Relaxed structures from a DFT study of interstitial Co at the Lomer edge dislocation in Si (Fd-3m)

They can include metastable forms and reference structures, such as a clean host or a free molecule. Learned potentials proposed many of the starting structures, and made any amorphous part.

The defect in the dipole's cell (CoSi560, charge +1, net moment 2 μB), relaxed in r2SCAN:
561
Lattice="19.118 -19.3038 -1.9265 19.1181 19.3038 1.9234 0 0 15.3992" pbc="T T T"
Si 19.198 -17.249 -0.002
Si 21.215 -15.866 -0.002
Si 17.389 -15.841 -0.002
Si 15.894 -11.678 -0.002
Si 19.627 -11.74 -0.002
Si 23.468 -11.734 -0.003
Si 12.127 -11.552 -0.003
Si 25.448 -10.37 -0.003
Si 10.195 -10.289 0.001
Si 14.052 -10.29 -0.002
Si 17.784 -10.318 -0.002
Si 21.551 -10.346 -0.003
Si 8.272 -6.47 -0.001
Si 12.114 -6.47 -0.002
Si 15.824 -6.309 -0.002
Si 19.527 -6.196 -0.003
Si 23.395 -6.168 -0.002
Si 27.351 -6.037 -0.003
Si 31.277 -6.037 -0.003
Si 10.193 -5.236 -0.001
Si 6.489 -5.021 -0.001
Si 13.897 -5.021 -0.002
Si 17.576 -4.815 -0.003
Si 21.393 -4.81 -0.006
Si 25.289 -4.742 -0.004
Si 33.337 -4.74 -0.003
Si 29.314 -4.576 -0.005
Si 9.002 -1.243 -0.001
Si 11.383 -1.244 -0.001
Si 5.41 -0.765 0
Si 14.974 -0.764 -0.002
Si 1.539 -0.709 0
Si 18.846 -0.709 -0.002
Si 22.722 -0.662 -0.002
Si 35.904 -0.667 -0.003
Si 26.663 -0.56 -0.008
Si 31.963 -0.545 -0.003
Si 18.848 -18.592 1.923
Si 17.58 -14.485 1.923
Si 21.394 -14.496 1.923
Si 19.532 -13.107 1.923
Si 23.395 -13.136 1.922
Si 15.829 -12.99 1.923
Si 10.194 -9.006 1.924
Si 14.049 -9.008 1.923
Si 17.782 -8.983 1.923
Si 21.55 -8.956 1.922
Si 25.449 -8.935 1.922
Si 29.313 -8.928 1.922
Si 8.262 -7.743 1.924
Si 12.127 -7.743 1.924
Si 15.893 -7.621 1.923
Si 19.627 -7.562 1.922
Si 23.469 -7.571 1.922
Si 27.376 -7.485 1.922
Si 10.192 -3.991 1.924
Si 6.582 -3.72 1.924
Si 13.803 -3.721 1.923
Si 17.384 -3.46 1.923
Si 21.207 -3.443 1.92
Si 25.163 -3.348 1.924
Si 33.465 -3.342 1.923
Si 29.322 -3.117 1.921
Si 8.504 -2.476 1.923
Si 11.881 -2.477 1.924
Si 4.985 -2.097 1.925
Si 15.399 -2.097 1.923
Si 19.194 -2.054 1.922
Si 23.053 -2.034 1.909
Si 35.569 -2.019 1.922
Si 27.066 -1.907 1.912
Si 31.569 -1.895 1.921
Si 7.938 1.895 1.924
Si 12.448 1.895 1.924
Si 3.937 2.022 1.924
Si 16.451 2.022 1.923
Si 20.313 2.058 1.918
Si 24.099 2.096 1.925
Si 34.52 2.101 1.921
Si 27.631 2.479 1.901
Si 31.004 2.49 1.91
Si 10.193 3.111 1.924
Si 6.043 3.343 1.924
Si 14.343 3.343 1.924
Si 18.291 3.44 1.923
Si 22.118 3.474 1.927
Si 32.929 3.73 1.918
Si 25.696 3.754 1.868
Si 29.312 4.003 1.928
Si 8.257 7.483 1.924
Si 12.13 7.483 1.924
Si 16.036 7.57 1.924
Si 19.876 7.567 1.922
Si 23.614 7.625 1.926
Si 27.378 7.752 1.926
Si 10.193 8.926 1.924
Si 14.056 8.935 1.924
Si 17.952 8.959 1.923
Si 21.722 8.986 1.925
Si 25.455 9.014 1.925
Si 23.68 12.997 1.923
Si 16.111 13.137 1.924
Si 19.975 13.111 1.924
Si 18.111 14.499 1.924
Si 21.927 14.49 1.923
Si 19.198 -17.249 3.848
Si 21.215 -15.866 3.848
Si 17.389 -15.841 3.848
Si 15.894 -11.678 3.849
Si 19.627 -11.74 3.848
Si 23.468 -11.734 3.847
Si 25.448 -10.37 3.847
Si 10.195 -10.289 3.846
Si 14.052 -10.29 3.849
Si 17.784 -10.318 3.848
Si 21.551 -10.346 3.847
Si 8.272 -6.47 3.849
Si 12.114 -6.47 3.849
Si 15.824 -6.309 3.848
Si 19.527 -6.196 3.848
Si 23.394 -6.17 3.847
Si 27.352 -6.038 3.847
Si 31.277 -6.037 3.847
Si 10.193 -5.236 3.849
Si 6.489 -5.02 3.849
Si 13.897 -5.021 3.849
Si 17.576 -4.815 3.848
Si 21.393 -4.81 3.848
Si 25.288 -4.746 3.847
Si 33.337 -4.74 3.847
Si 29.314 -4.576 3.847
Si 9.001 -1.243 3.848
Si 11.383 -1.244 3.849
Si 5.41 -0.765 3.849
Si 14.972 -0.765 3.848
Si 1.539 -0.709 3.849
Si 18.836 -0.713 3.848
Si 22.653 -0.716 3.848
Si 35.903 -0.666 3.847
Si 26.677 -0.57 3.847
Si 31.963 -0.549 3.847
Si 7.544 0.546 3.849
Si 12.839 0.546 3.849
Si 3.603 0.669 3.849
Si 16.778 0.669 3.848
Si 20.636 0.719 3.848
Si 24.471 0.671 3.848
Si 34.097 0.77 3.847
Si 28.152 1.225 3.847
Si 30.541 1.272 3.847
Co 25.952 2.399 3.848
Si 10.193 4.572 3.849
Si 6.169 4.741 3.849
Si 14.216 4.74 3.849
Si 18.107 4.808 3.848
Si 21.911 4.823 3.848
Si 25.609 5.028 3.847
Si 33.019 5.026 3.847
Si 29.322 5.248 3.847
Si 8.231 6.035 3.849
Si 12.154 6.035 3.849
Si 16.106 6.169 3.849
Si 19.964 6.204 3.848
Si 23.667 6.303 3.848
Si 27.4 6.471 3.848
Si 31.243 6.481 3.847
Si 17.954 10.349 3.849
Si 21.722 10.324 3.848
Si 25.455 10.3 3.848
Si 14.058 10.369 3.849
Si 16.036 11.735 3.849
Si 19.876 11.744 3.848
Si 23.611 11.685 3.848
Si 12.131 11.82 3.848
Si 22.117 15.845 3.848
Si 18.292 15.869 3.849
Si 20.308 17.252 3.848
Si 12.127 -11.552 3.85
Si 18.849 -18.592 5.773
Si 17.58 -14.485 5.773
Si 21.394 -14.496 5.773
Si 19.532 -13.107 5.773
Si 23.395 -13.136 5.772
Si 15.83 -12.989 5.775
Si 10.193 -9.01 5.773
Si 14.049 -9.008 5.774
Si 17.782 -8.983 5.773
Si 21.55 -8.956 5.772
Si 25.449 -8.935 5.772
Si 29.313 -8.928 5.772
Si 8.261 -7.745 5.774
Si 12.125 -7.745 5.773
Si 15.893 -7.621 5.774
Si 19.627 -7.562 5.773
Si 23.469 -7.571 5.772
Si 27.376 -7.485 5.772
Si 10.192 -3.991 5.774
Si 6.582 -3.72 5.774
Si 13.803 -3.721 5.773
Si 17.384 -3.46 5.773
Si 21.207 -3.443 5.775
Si 25.163 -3.348 5.77
Si 33.465 -3.342 5.772
Si 29.322 -3.117 5.774
Si 8.504 -2.476 5.774
Si 11.881 -2.477 5.774
Si 4.985 -2.097 5.774
Si 15.399 -2.096 5.773
Si 19.194 -2.054 5.774
Si 23.053 -2.034 5.786
Si 35.569 -2.019 5.772
Si 27.066 -1.907 5.782
Si 31.569 -1.895 5.774
Si 7.938 1.895 5.774
Si 12.448 1.895 5.774
Si 3.937 2.022 5.774
Si 16.451 2.022 5.774
Si 20.313 2.058 5.778
Si 24.099 2.096 5.771
Si 34.52 2.101 5.772
Si 27.631 2.479 5.793
Si 31.004 2.49 5.785
Si 10.193 3.111 5.774
Si 6.043 3.343 5.774
Si 14.343 3.343 5.774
Si 18.291 3.44 5.774
Si 22.118 3.474 5.769
Si 32.929 3.731 5.776
Si 25.696 3.754 5.828
Si 29.312 4.003 5.766
Si 8.257 7.483 5.774
Si 12.13 7.483 5.774
Si 16.036 7.57 5.774
Si 19.876 7.567 5.775
Si 23.614 7.625 5.77
Si 27.378 7.752 5.77
Si 10.193 8.926 5.774
Si 14.056 8.935 5.774
Si 17.952 8.959 5.774
Si 21.722 8.986 5.77
Si 25.455 9.014 5.771
Si 23.68 12.997 5.773
Si 16.111 13.137 5.774
Si 19.975 13.11 5.773
Si 18.111 14.499 5.773
Si 21.927 14.49 5.773
Si 19.199 -17.249 7.698
Si 21.215 -15.866 7.697
Si 17.391 -15.841 7.698
Si 15.894 -11.678 7.7
Si 19.627 -11.74 7.698
Si 23.468 -11.734 7.697
Si 12.125 -11.555 7.699
Si 25.448 -10.37 7.697
Si 10.197 -10.286 7.7
Si 14.05 -10.293 7.698
Si 17.784 -10.318 7.699
Si 21.551 -10.346 7.697
Si 8.272 -6.47 7.698
Si 12.114 -6.47 7.697
Si 15.824 -6.309 7.699
Si 19.527 -6.196 7.698
Si 23.395 -6.168 7.697
Si 27.351 -6.037 7.697
Si 31.277 -6.037 7.697
Si 10.193 -5.237 7.698
Si 6.489 -5.021 7.699
Si 13.897 -5.021 7.698
Si 17.576 -4.815 7.698
Si 21.393 -4.81 7.701
Si 25.289 -4.742 7.698
Si 33.337 -4.74 7.697
Si 29.314 -4.576 7.699
Si 9.002 -1.243 7.699
Si 11.383 -1.244 7.699
Si 5.41 -0.765 7.699
Si 14.974 -0.764 7.698
Si 1.54 -0.709 7.699
Si 18.846 -0.709 7.698
Si 22.722 -0.662 7.697
Si 35.904 -0.667 7.697
Si 26.663 -0.56 7.703
Si 31.963 -0.545 7.697
Si 7.544 0.546 7.699
Si 12.84 0.546 7.699
Si 3.603 0.669 7.699
Si 16.782 0.669 7.699
Si 20.656 0.711 7.7
Si 24.543 0.759 7.698
Si 34.097 0.768 7.697
Si 28.118 1.225 7.708
Si 30.502 1.242 7.699
Si 10.193 4.572 7.699
Si 6.169 4.741 7.699
Si 14.217 4.74 7.699
Si 18.11 4.809 7.699
Si 21.925 4.819 7.701
Si 33.02 5.029 7.701
Si 25.607 5.062 7.739
Si 29.313 5.24 7.699
Si 8.231 6.035 7.699
Si 12.155 6.035 7.699
Si 16.107 6.169 7.699
Si 19.972 6.198 7.698
Si 23.666 6.324 7.701
Si 27.404 6.489 7.7
Si 31.235 6.474 7.696
Si 17.955 10.349 7.699
Si 21.724 10.322 7.696
Si 25.455 10.297 7.697
Si 14.058 10.369 7.699
Si 16.036 11.735 7.699
Si 19.878 11.743 7.697
Si 23.612 11.684 7.697
Si 12.131 11.82 7.699
Si 22.117 15.845 7.698
Si 18.292 15.869 7.698
Si 20.308 17.252 7.698
Si 18.849 -18.593 9.623
Si 17.579 -14.486 9.623
Si 21.394 -14.496 9.622
Si 19.531 -13.107 9.622
Si 23.395 -13.136 9.622
Si 15.826 -12.993 9.623
Si 10.195 -9.004 9.624
Si 14.049 -9.009 9.623
Si 17.783 -8.982 9.623
Si 21.55 -8.955 9.622
Si 25.449 -8.935 9.622
Si 29.313 -8.928 9.622
Si 8.262 -7.743 9.624
Si 12.128 -7.742 9.623
Si 15.893 -7.622 9.623
Si 19.627 -7.561 9.624
Si 23.469 -7.57 9.622
Si 27.375 -7.485 9.622
Si 10.193 -3.992 9.623
Si 6.582 -3.72 9.624
Si 13.803 -3.721 9.623
Si 17.387 -3.459 9.622
Si 21.215 -3.433 9.621
Si 25.162 -3.345 9.623
Si 33.464 -3.342 9.622
Si 29.317 -3.113 9.623
Si 8.504 -2.476 9.623
Si 11.881 -2.477 9.624
Si 4.985 -2.097 9.624
Si 15.4 -2.097 9.623
Si 19.196 -2.052 9.623
Si 23.058 -2.019 9.622
Si 35.569 -2.02 9.622
Si 27.06 -1.904 9.629
Si 31.569 -1.895 9.622
Si 7.938 1.895 9.624
Si 12.447 1.895 9.623
Si 3.937 2.022 9.624
Si 16.448 2.022 9.623
Si 20.304 2.055 9.624
Si 24.102 2.098 9.62
Si 34.522 2.1 9.622
Si 27.626 2.478 9.623
Si 31.002 2.478 9.623
Si 10.192 3.111 9.623
Si 6.043 3.343 9.623
Si 14.341 3.343 9.624
Si 18.288 3.438 9.624
Si 22.115 3.459 9.623
Si 25.702 3.716 9.632
Si 32.925 3.722 9.621
Si 29.313 3.992 9.623
Si 8.257 7.483 9.623
Si 12.13 7.483 9.624
Si 16.036 7.57 9.624
Si 19.878 7.565 9.624
Si 23.609 7.633 9.628
Si 27.382 7.758 9.629
Si 10.193 8.926 9.624
Si 14.056 8.934 9.624
Si 17.953 8.958 9.624
Si 21.718 8.99 9.624
Si 25.455 9.015 9.623
Si 23.68 12.996 9.622
Si 16.111 13.137 9.624
Si 19.975 13.11 9.622
Si 18.111 14.499 9.623
Si 21.927 14.489 9.622
Si 19.199 -17.249 11.548
Si 21.215 -15.866 11.547
Si 17.391 -15.842 11.547
Si 15.894 -11.678 11.546
Si 19.628 -11.74 11.547
Si 23.468 -11.734 11.547
Si 12.125 -11.555 11.548
Si 25.448 -10.37 11.547
Si 10.197 -10.286 11.547
Si 14.05 -10.293 11.548
Si 17.784 -10.318 11.547
Si 21.551 -10.346 11.547
Si 8.272 -6.47 11.549
Si 12.114 -6.47 11.549
Si 15.825 -6.308 11.548
Si 19.53 -6.191 11.547
Si 23.395 -6.168 11.547
Si 27.351 -6.037 11.547
Si 31.276 -6.037 11.547
Si 10.193 -5.236 11.549
Si 6.489 -5.021 11.549
Si 13.897 -5.021 11.549
Si 17.577 -4.814 11.547
Si 21.396 -4.804 11.547
Si 25.288 -4.743 11.547
Si 33.336 -4.74 11.547
Si 29.314 -4.575 11.547
Si 9.002 -1.243 11.548
Si 11.383 -1.244 11.549
Si 5.41 -0.765 11.549
Si 14.974 -0.764 11.548
Si 1.54 -0.709 11.549
Si 18.845 -0.709 11.548
Si 22.719 -0.666 11.547
Si 35.905 -0.667 11.546
Si 26.664 -0.546 11.547
Si 31.965 -0.545 11.547
Si 7.545 0.546 11.549
Si 12.84 0.546 11.548
Si 3.603 0.669 11.549
Si 16.782 0.669 11.548
Si 20.655 0.711 11.547
Si 24.53 0.763 11.547
Si 34.098 0.767 11.546
Si 28.125 1.24 11.547
Si 30.507 1.243 11.547
Si 10.193 4.572 11.548
Si 6.169 4.741 11.548
Si 14.217 4.74 11.549
Si 18.109 4.809 11.548
Si 21.926 4.817 11.548
Si 25.607 5.031 11.547
Si 33.016 5.024 11.547
Si 29.313 5.24 11.547
Si 8.231 6.035 11.548
Si 12.154 6.035 11.548
Si 16.107 6.168 11.548
Si 19.973 6.196 11.548
Si 23.676 6.313 11.547
Si 27.394 6.474 11.547
Si 31.234 6.473 11.547
Si 17.954 10.349 11.548
Si 21.721 10.327 11.547
Si 25.455 10.3 11.547
Si 14.058 10.369 11.548
Si 16.036 11.735 11.549
Si 19.875 11.745 11.548
Si 23.611 11.686 11.547
Si 12.131 11.819 11.549
Si 22.117 15.845 11.548
Si 18.292 15.868 11.548
Si 20.308 17.251 11.548
Si 18.848 -18.592 13.473
Si 17.58 -14.485 13.472
Si 21.395 -14.496 13.472
Si 19.532 -13.107 13.472
Si 23.395 -13.136 13.472
Si 15.83 -12.989 13.472
Si 10.193 -9.01 13.474
Si 14.049 -9.007 13.472
Si 17.782 -8.983 13.472
Si 21.55 -8.955 13.472
Si 25.449 -8.935 13.472
Si 29.313 -8.928 13.472
Si 8.261 -7.745 13.474
Si 12.125 -7.745 13.474
Si 15.893 -7.621 13.472
Si 19.627 -7.561 13.471
Si 23.469 -7.57 13.471
Si 27.375 -7.485 13.471
Si 10.193 -3.991 13.473
Si 6.582 -3.72 13.474
Si 13.804 -3.72 13.473
Si 17.387 -3.459 13.472
Si 21.215 -3.433 13.473
Si 25.162 -3.344 13.47
Si 33.464 -3.342 13.472
Si 29.317 -3.113 13.471
Si 8.504 -2.476 13.473
Si 11.882 -2.476 13.474
Si 4.985 -2.097 13.474
Si 15.4 -2.096 13.472
Si 19.196 -2.052 13.472
Si 23.058 -2.019 13.472
Si 35.569 -2.02 13.471
Si 27.06 -1.904 13.465
Si 31.569 -1.895 13.471
Si 7.938 1.895 13.473
Si 12.447 1.895 13.473
Si 3.937 2.021 13.474
Si 16.448 2.022 13.472
Si 20.304 2.055 13.471
Si 24.102 2.098 13.475
Si 34.522 2.1 13.471
Si 27.626 2.478 13.47
Si 31.002 2.478 13.472
Si 10.192 3.111 13.473
Si 6.043 3.343 13.473
Si 14.341 3.343 13.473
Si 18.287 3.438 13.472
Si 22.114 3.459 13.473
Si 25.702 3.716 13.462
Si 32.925 3.722 13.472
Si 29.313 3.992 13.471
Si 8.257 7.483 13.473
Si 12.13 7.483 13.473
Si 16.036 7.57 13.473
Si 19.878 7.565 13.472
Si 23.609 7.633 13.466
Si 27.382 7.757 13.466
Si 10.193 8.926 13.473
Si 14.056 8.934 13.473
Si 17.953 8.958 13.473
Si 21.718 8.991 13.471
Si 25.455 9.015 13.471
Si 23.68 12.997 13.473
Si 16.111 13.138 13.473
Si 19.975 13.11 13.474
Si 18.111 14.499 13.474
Si 21.927 14.489 13.473
Si 7.544 0.546 15.398
Si 12.84 0.546 15.398
Si 3.603 0.669 15.399
Si 16.782 0.669 15.397
Si 20.656 0.711 15.395
Si 24.543 0.758 15.397
Si 34.097 0.768 15.395
Si 28.118 1.225 15.386
Si 30.502 1.242 15.396
Si 10.193 4.572 15.398
Si 6.169 4.741 15.398
Si 14.217 4.74 15.398
Si 18.11 4.809 15.396
Si 21.925 4.819 15.394
Si 33.02 5.029 15.392
Si 25.607 5.061 15.355
Si 29.313 5.24 15.395
Si 8.231 6.035 15.398
Si 12.155 6.035 15.398
Si 16.107 6.169 15.398
Si 19.972 6.198 15.398
Si 23.666 6.324 15.393
Si 27.404 6.489 15.394
Si 31.235 6.474 15.397
Si 17.954 10.349 15.398
Si 21.724 10.322 15.399
Si 25.455 10.297 15.397
Si 14.058 10.369 15.398
Si 16.036 11.735 15.398
Si 19.878 11.743 15.399
Si 23.612 11.684 15.398
Si 12.131 11.819 15.398
Si 22.117 15.845 15.398
Si 18.292 15.869 15.398
Si 20.308 17.252 15.398
